Relaxed surfaces of Sn2Ge3Te5 (R3m)

Miller indices refer to the conventional cell with roughly a = 4.3 Å, c = 55.3 Å. A slab's termination, or an adsorbate's site, needn't be the most stable one. Unless it was free, the lattice is the bulk crystal's, which may come from another functional.

A (11-20) slab (12 Ge, 8 Sn and 20 Te atoms), relaxed in RPBE with the first 20 atoms held:
40
Lattice="7.5728 0 0 2.5243 19.2323 0 0 0 20.8382" pbc="T T F"
Te 6.311 2.411 9.326
Ge 1.262 3.842 9.326
Te 3.786 6.052 9.326
Ge 6.311 7.482 9.326
Te 8.835 9.702 9.326
Ge 3.786 11.131 9.326
Te 6.311 13.329 9.326
Sn 8.835 15.017 9.326
Te 3.786 17.492 9.326
Sn 6.311 19.176 9.326
Te 2.524 2.411 11.512
Ge 5.049 3.842 11.512
Te 7.573 6.052 11.512
Ge 2.524 7.482 11.512
Te 5.049 9.702 11.512
Ge 7.573 11.131 11.512
Te 2.524 13.329 11.512
Sn 5.049 15.017 11.512
Te 7.573 17.492 11.512
Sn 2.524 19.176 11.512
Te 7.597 17.531 7.204
Te 2.564 2.38 7.334
Te 2.592 13.33 7.285
Sn 7.356 0.049 7.352
Te 7.642 5.988 7.387
Te 5.132 9.634 7.397
Sn 4.841 15.142 7.357
Ge 4.768 3.957 7.513
Ge 2.239 7.603 7.517
Ge 7.306 11.258 7.508
Ge 0.982 3.957 13.325
Ge 6.025 7.603 13.321
Ge 3.52 11.258 13.33
Te 1.346 9.634 13.442
Sn 3.57 0.049 13.486
Te 6.35 2.38 13.504
Te 3.855 5.988 13.451
Sn 8.628 15.142 13.481
Te 6.379 13.33 13.553
Te 3.81 17.531 13.634

A (11-20) slab with H added as an adsorbate (12 Ge, 1 H, 8 Sn and 20 Te atoms), relaxed in RPBE with the first 20 atoms held:
41
Lattice="7.5728 0 0 2.5243 19.2323 0 0 0 20.8382" pbc="T T F"
Te 2.592 13.33 6.035
Te 7.597 17.531 5.954
Sn 7.356 0.049 6.102
Te 2.564 2.38 6.084
Te 7.642 5.988 6.137
Te 5.132 9.634 6.147
Sn 4.841 15.142 6.107
Ge 4.768 3.957 6.263
Ge 2.239 7.603 6.267
Ge 7.306 11.258 6.258
Te 6.311 2.411 8.076
Ge 1.262 3.842 8.076
Te 3.786 6.052 8.076
Ge 6.311 7.482 8.076
Te 8.835 9.702 8.076
Ge 3.786 11.131 8.076
Te 6.311 13.329 8.076
Sn 8.835 15.017 8.076
Te 3.786 17.492 8.076
Sn 6.311 19.176 8.076
Te 7.327 6.178 10.543
Te 2.618 2.137 10.601
Te 4.912 9.783 10.608
Te 2.438 13.398 10.634
Te 7.544 17.383 10.7
Ge 2.125 7.706 10.769
Sn 4.918 15.277 10.827
Sn 10.015 19.197 10.832
Ge 4.978 3.878 10.897
Ge 7.283 11.448 10.882
Ge 5.859 7.633 12.351
Ge 3.412 11.32 12.4
Te 3.626 5.98 12.513
Sn 3.554 0.113 12.622
Te 8.732 9.709 12.621
Sn 8.612 15.196 12.602
Te 6.322 2.184 12.766
Ge 1.326 3.268 12.789
Te 6.248 13.357 12.763
Te 3.778 17.389 12.819
H 1.959 2.064 13.727

A (11-20) slab with H added as an adsorbate (12 Ge, 1 H, 8 Sn and 20 Te atoms), relaxed in RPBE with the first 20 atoms held:
41
Lattice="7.5728 0 0 2.5243 19.2323 0 0 0 20.8382" pbc="T T F"
Te 2.592 13.33 6.035
Te 7.597 17.531 5.954
Sn 7.356 0.049 6.102
Te 2.564 2.38 6.084
Te 7.642 5.988 6.137
Te 5.132 9.634 6.147
Sn 4.841 15.142 6.107
Ge 4.768 3.957 6.263
Ge 2.239 7.603 6.267
Ge 7.306 11.258 6.258
Te 6.311 2.411 8.076
Ge 1.262 3.842 8.076
Te 3.786 6.052 8.076
Ge 6.311 7.482 8.076
Te 8.835 9.702 8.076
Ge 3.786 11.131 8.076
Te 6.311 13.329 8.076
Sn 8.835 15.017 8.076
Te 3.786 17.492 8.076
Sn 6.311 19.176 8.076
Te 7.428 6.202 10.649
Te 4.964 9.807 10.631
Te 2.492 13.389 10.622
Te 2.65 2.085 10.705
Te 7.668 17.295 10.667
Ge 2.253 7.774 10.799
Sn 4.994 15.199 10.796
Sn 2.539 19.122 10.774
Ge 4.852 3.93 10.876
Ge 7.353 11.443 10.87
Ge 0.848 3.758 12.007
Ge 5.89 7.707 12.423
Ge 3.467 11.35 12.422
Te 3.709 6.043 12.55
Te 8.801 9.725 12.625
Sn 8.689 15.134 12.636
Sn 6.272 19.163 12.583
Te 6.276 2.312 12.692
Te 6.31 13.336 12.762
Te 3.891 17.386 12.795
H 1.457 4.014 13.455

A (11-20) slab with H added as an adsorbate (12 Ge, 1 H, 8 Sn and 20 Te atoms, net moment 0.5 μB), relaxed in RPBE with the first 20 atoms held:
41
Lattice="7.5728 0 0 2.5243 19.2323 0 0 0 20.8382" pbc="T T F"
Te 2.592 13.33 6.035
Te 7.597 17.531 5.954
Sn 7.356 0.049 6.102
Te 2.564 2.38 6.084
Te 7.642 5.988 6.137
Te 5.132 9.634 6.147
Sn 4.841 15.142 6.107
Ge 4.768 3.957 6.263
Ge 2.239 7.603 6.267
Ge 7.306 11.258 6.258
Te 6.311 2.411 8.076
Ge 1.262 3.842 8.076
Te 3.786 6.052 8.076
Ge 6.311 7.482 8.076
Te 8.835 9.702 8.076
Ge 3.786 11.131 8.076
Te 6.311 13.329 8.076
Sn 8.835 15.017 8.076
Te 3.786 17.492 8.076
Sn 6.311 19.176 8.076
Te 2.289 2.557 10.459
Te 7.427 6.096 10.618
Te 4.958 9.73 10.599
Te 2.46 13.325 10.607
Ge 4.627 4.106 10.715
Te 7.624 17.299 10.742
Ge 2.203 7.753 10.816
Sn 4.937 15.155 10.846
Ge 7.325 11.422 10.891
Sn 2.52 19.108 10.897
Ge 0.775 3.944 12.34
Te 6.108 2.368 12.421
Ge 5.902 7.652 12.393
Ge 3.463 11.296 12.393
H 3.363 0.594 12.498
Te 3.655 6.063 12.588
Te 8.762 9.7 12.646
Sn 8.654 15.095 12.621
Te 6.258 13.267 12.786
Te 3.768 17.213 12.88
Sn 6.478 18.346 13.34

A (11-20) slab with H added as an adsorbate (12 Ge, 1 H, 8 Sn and 20 Te atoms, net moment 0.1 μB), relaxed in RPBE with the first 20 atoms held:
41
Lattice="7.5728 0 0 2.5243 19.2323 0 0 0 20.8382" pbc="T T F"
Te 2.592 13.33 6.035
Te 7.597 17.531 5.954
Sn 7.356 0.049 6.102
Te 2.564 2.38 6.084
Te 7.642 5.988 6.137
Te 5.132 9.634 6.147
Sn 4.841 15.142 6.107
Ge 4.768 3.957 6.263
Ge 2.239 7.603 6.267
Ge 7.306 11.258 6.258
Te 6.311 2.411 8.076
Ge 1.262 3.842 8.076
Te 3.786 6.052 8.076
Ge 6.311 7.482 8.076
Te 8.835 9.702 8.076
Ge 3.786 11.131 8.076
Te 6.311 13.329 8.076
Sn 8.835 15.017 8.076
Te 3.786 17.492 8.076
Sn 6.311 19.176 8.076
Te 2.289 2.612 10.534
Te 7.421 6.157 10.633
Te 4.975 9.766 10.595
Te 2.473 13.339 10.596
Ge 4.589 4.194 10.728
Sn 7.507 0.031 10.832
Ge 2.191 7.834 10.815
Sn 4.921 15.199 10.814
Te 7.651 17.312 10.802
Ge 7.332 11.494 10.899
Te 6.091 2.445 12.419
Ge 0.755 4.02 12.364
Ge 5.908 7.717 12.407
Ge 3.481 11.344 12.381
Te 3.646 6.131 12.594
Te 8.771 9.75 12.656
Sn 8.672 15.123 12.691
Te 6.245 13.325 12.783
Te 3.743 17.323 12.803
H 3.888 0.321 13.362
Sn 6.535 17.783 13.574

A (11-20) slab (12 Ge, 8 Sn and 20 Te atoms), relaxed in RPBE with the first 20 atoms held:
40
Lattice="7.5728 0 0 2.5243 19.2323 0 0 0 20.8382" pbc="T T F"
Te 2.592 13.33 6.035
Te 7.597 17.531 5.954
Sn 7.356 0.049 6.102
Te 2.564 2.38 6.084
Te 7.642 5.988 6.137
Te 5.132 9.634 6.147
Sn 4.841 15.142 6.107
Ge 4.768 3.957 6.263
Ge 2.239 7.603 6.267
Ge 7.306 11.258 6.258
Te 6.311 2.411 8.076
Ge 1.262 3.842 8.076
Te 3.786 6.052 8.076
Ge 6.311 7.482 8.076
Te 8.835 9.702 8.076
Ge 3.786 11.131 8.076
Te 6.311 13.329 8.076
Sn 8.835 15.017 8.076
Te 3.786 17.492 8.076
Sn 6.311 19.176 8.076
Te 7.554 6.006 10.647
Te 5.005 9.736 10.619
Te 2.477 13.397 10.635
Sn 7.509 0.022 10.743
Te 2.54 2.296 10.671
Te 7.577 17.429 10.682
Ge 4.88 3.968 10.844
Ge 2.307 7.688 10.827
Sn 4.936 15.249 10.785
Ge 7.351 11.416 10.869
Ge 0.988 3.917 12.411
Ge 6.007 7.629 12.378
Ge 3.482 11.308 12.397
Sn 3.611 0.039 12.591
Te 6.322 2.341 12.639
Te 3.784 6.029 12.602
Te 8.813 9.704 12.617
Sn 8.628 15.173 12.608
Te 6.287 13.359 12.725
Te 3.803 17.46 12.746
